Relaxed surfaces of Hf3Zr5N8 (R-3m)

Miller indices refer to the conventional cell with roughly a = 6.5 Å, c = 16.0 Å. A slab's termination, or an adsorbate's site, needn't be the most stable one. Unless it was free, the lattice is the bulk crystal's, which may come from another functional.

A (01-12) slab with H added as an adsorbate (HHf6N16Zr10), relaxed in r2SCAN with the first 16 atoms held:
33
Lattice="6.4492 0 0 0 6.462 0 0 0 21.9165" pbc="T T F"
N 0 0.092 6.217
N 3.225 0.09 6.192
N 3.225 3.215 6.222
N 0 3.217 6.295
Hf 1.622 1.636 6.399
Hf 4.827 1.636 6.399
Zr 1.633 4.9 6.405
Zr 4.816 4.9 6.405
N 1.588 1.666 8.532
N 4.861 1.666 8.532
Zr 0 0.026 8.567
Zr 3.225 0.026 8.567
Hf 0 3.257 8.567
Zr 3.225 3.257 8.567
N 1.588 4.847 8.602
N 4.861 4.847 8.602
N 0.001 3.309 10.846
Hf 1.626 4.876 10.824
Hf 4.824 4.875 10.824
Zr 1.61 1.624 10.851
Zr 4.841 1.624 10.85
N 3.225 3.294 10.894
N 0.001 6.412 10.893
N 3.225 6.43 10.907
Zr 0.001 3.208 13.009
Zr 0.001 0.04 13.055
Zr 3.226 3.221 13.057
N 1.622 4.868 13.075
N 4.829 4.867 13.075
N 1.641 1.603 13.185
N 4.811 1.603 13.185
Hf 3.225 0.025 13.266
H 3.227 6.321 15.155

A (01-12) slab with H added as an adsorbate (HHf6N16Zr10), relaxed in r2SCAN with the first 16 atoms held:
33
Lattice="6.4492 0 0 0 6.462 0 0 0 21.9165" pbc="T T F"
N 1.638 1.594 6.185
N 4.811 1.594 6.185
N 1.638 4.881 6.296
N 4.812 4.881 6.296
Zr 0 0.048 6.39
Hf 3.225 0.035 6.402
Zr 0 3.2 6.407
Zr 3.225 3.209 6.393
N 3.225 6.432 8.533
Zr 1.612 1.635 8.567
Zr 4.837 1.635 8.567
N 0 3.299 8.602
N 3.225 3.3 8.568
Hf 1.612 4.866 8.567
Hf 4.837 4.866 8.567
N 0 6.432 8.567
Zr 6.414 0.03 10.84
Zr 3.249 3.282 10.846
Hf 6.418 3.26 10.829
N 4.876 4.847 10.828
Zr 3.254 0.014 10.86
N 1.59 1.675 10.947
N 4.856 1.679 10.909
N 1.572 4.854 10.85
Hf 1.614 1.651 13.05
Zr 1.635 4.902 13.014
Zr 4.808 4.904 13.035
N 0.01 0.085 13.144
N 0.014 3.241 13.078
N 3.21 0.101 13.193
N 3.204 3.224 13.155
Hf 4.823 1.647 13.279
H 4.917 1.728 15.166

A (01-12) slab with H added as an adsorbate (HHf6N16Zr10), relaxed in r2SCAN with the first 16 atoms held:
33
Lattice="6.4492 0 0 0 6.462 0 0 0 21.9165" pbc="T T F"
N 0 0.092 6.217
N 3.225 0.09 6.192
N 3.225 3.215 6.222
N 0 3.217 6.295
Hf 1.622 1.636 6.399
Hf 4.827 1.636 6.399
Zr 1.633 4.9 6.405
Zr 4.816 4.9 6.405
N 1.588 1.666 8.532
N 4.861 1.666 8.532
Zr 0 0.026 8.567
Zr 3.225 0.026 8.567
Hf 0 3.257 8.567
Zr 3.225 3.257 8.567
N 1.588 4.847 8.602
N 4.861 4.847 8.602
Zr 1.571 1.656 10.844
Zr 4.878 1.656 10.844
N 0 3.307 10.841
Hf 1.588 4.83 10.82
Hf 4.861 4.83 10.82
N 3.225 3.292 10.893
N 0 6.411 10.897
N 3.225 6.433 10.935
Hf 3.225 0.017 13.018
Zr 0 0.037 13.061
Zr 3.225 3.216 13.058
N 1.65 4.889 13.081
N 4.8 4.889 13.081
N 1.648 1.587 13.177
N 4.802 1.587 13.177
Zr 0 3.21 13.228
H 0 3.357 15.147

A (01-12) slab with S added as an adsorbate (Hf6N16SZr10), relaxed in r2SCAN with the first 16 atoms held:
33
Lattice="6.4492 0 0 0 6.462 0 0 0 21.9165" pbc="T T F"
N 0 0.092 6.217
N 3.225 0.09 6.192
N 3.225 3.215 6.222
N 0 3.217 6.295
Hf 1.622 1.636 6.399
Hf 4.827 1.636 6.399
Zr 1.633 4.9 6.405
Zr 4.816 4.9 6.405
N 1.588 1.666 8.532
N 4.861 1.666 8.532
Zr 0 0.026 8.567
Zr 3.225 0.026 8.567
Hf 0 3.257 8.567
Zr 3.225 3.257 8.567
N 1.588 4.847 8.602
N 4.861 4.847 8.602
Zr 1.565 1.635 10.806
Zr 4.885 1.635 10.806
Hf 1.578 4.859 10.806
Hf 4.871 4.859 10.805
N 0 3.294 10.942
N 3.225 3.267 10.908
N 3.225 6.46 10.928
N 0 6.427 10.975
Hf 3.225 0.007 13.006
Zr 3.225 3.252 13.028
N 1.738 4.883 12.952
N 4.711 4.883 12.953
N 1.613 1.597 13.168
N 4.837 1.596 13.167
Zr 0 3.276 13.307
Zr 0 6.417 13.315
S 0.001 4.799 15.308

A (01-12) slab with S added as an adsorbate (Hf6N16SZr10), relaxed in r2SCAN with the first 16 atoms held:
33
Lattice="6.4492 0 0 0 6.462 0 0 0 21.9165" pbc="T T F"
N 0 0.092 6.217
N 3.225 0.09 6.192
N 3.225 3.215 6.222
N 0 3.217 6.295
Hf 1.622 1.636 6.399
Hf 4.827 1.636 6.399
Zr 1.633 4.9 6.405
Zr 4.816 4.9 6.405
N 1.588 1.666 8.532
N 4.861 1.666 8.532
Zr 0 0.026 8.567
Zr 3.225 0.026 8.567
Hf 0 3.257 8.567
Zr 3.225 3.257 8.567
N 1.588 4.847 8.602
N 4.861 4.847 8.602
Zr 1.651 1.637 10.817
Zr 4.798 1.637 10.817
Hf 1.645 4.861 10.808
Hf 4.804 4.861 10.808
N 0 3.276 10.869
N 0 6.455 10.909
N 3.225 3.294 10.977
N 3.225 6.432 10.992
N 1.511 4.874 12.944
N 4.938 4.874 12.944
Zr 0 0.006 13.033
Zr 0 3.245 13.011
N 1.653 1.61 13.183
N 4.796 1.61 13.183
Zr 3.225 3.299 13.324
Hf 3.225 6.45 13.283
S 3.225 4.919 15.298

A (01-12) slab with S added as an adsorbate (Hf6N16SZr10), relaxed in r2SCAN with the first 16 atoms held:
33
Lattice="6.4492 0 0 0 6.462 0 0 0 21.9165" pbc="T T F"
N 1.638 1.594 6.185
N 4.811 1.594 6.185
N 1.638 4.881 6.296
N 4.812 4.881 6.296
Zr 0 0.048 6.39
Hf 3.225 0.035 6.402
Zr 0 3.2 6.407
Zr 3.225 3.209 6.393
N 3.225 6.432 8.533
Zr 1.612 1.635 8.567
Zr 4.837 1.635 8.567
N 0 3.299 8.602
N 3.225 3.3 8.568
Hf 1.612 4.866 8.567
Hf 4.837 4.866 8.567
N 0 6.432 8.567
Hf 0 3.296 10.809
Zr 3.225 3.311 10.811
Zr 3.225 6.436 10.81
Zr 0 6.451 10.803
N 1.615 1.662 10.936
N 4.835 1.662 10.936
N 1.585 4.847 10.948
N 4.864 4.847 10.948
N 0 0.176 12.988
Hf 1.602 1.642 13.013
Hf 4.847 1.642 13.013
N 0 3.114 12.959
N 3.225 0.051 13.167
N 3.225 3.238 13.169
Zr 1.562 4.88 13.311
Zr 4.888 4.88 13.311
S 0 4.855 15.312

A (01-12) slab with S added as an adsorbate (Hf6N16SZr10), relaxed in r2SCAN with the first 16 atoms held:
33
Lattice="6.4492 0 0 0 6.462 0 0 0 21.9165" pbc="T T F"
N 0 0.092 6.217
N 3.225 0.09 6.192
N 3.225 3.215 6.222
N 0 3.217 6.295
Hf 1.622 1.636 6.399
Hf 4.827 1.636 6.399
Zr 1.633 4.9 6.405
Zr 4.816 4.9 6.405
N 1.588 1.666 8.532
N 4.861 1.666 8.532
Zr 0 0.026 8.567
Zr 3.225 0.026 8.567
Hf 0 3.257 8.567
Zr 3.225 3.257 8.567
N 1.588 4.847 8.602
N 4.861 4.847 8.602
Zr 1.575 1.658 10.797
Zr 4.874 1.658 10.797
Hf 1.582 4.828 10.803
Hf 4.867 4.828 10.803
N 0 3.293 10.874
N 3.224 3.29 10.918
N 0 6.42 10.923
N 3.225 6.441 10.958
Hf 3.225 0.009 13.022
N 1.66 4.898 13.045
N 4.789 4.897 13.046
Zr 0 0.022 13.071
N 1.645 1.587 13.102
N 4.804 1.587 13.103
Zr 3.224 3.228 13.064
Zr 0 3.253 13.492
S 0.005 3.463 15.753
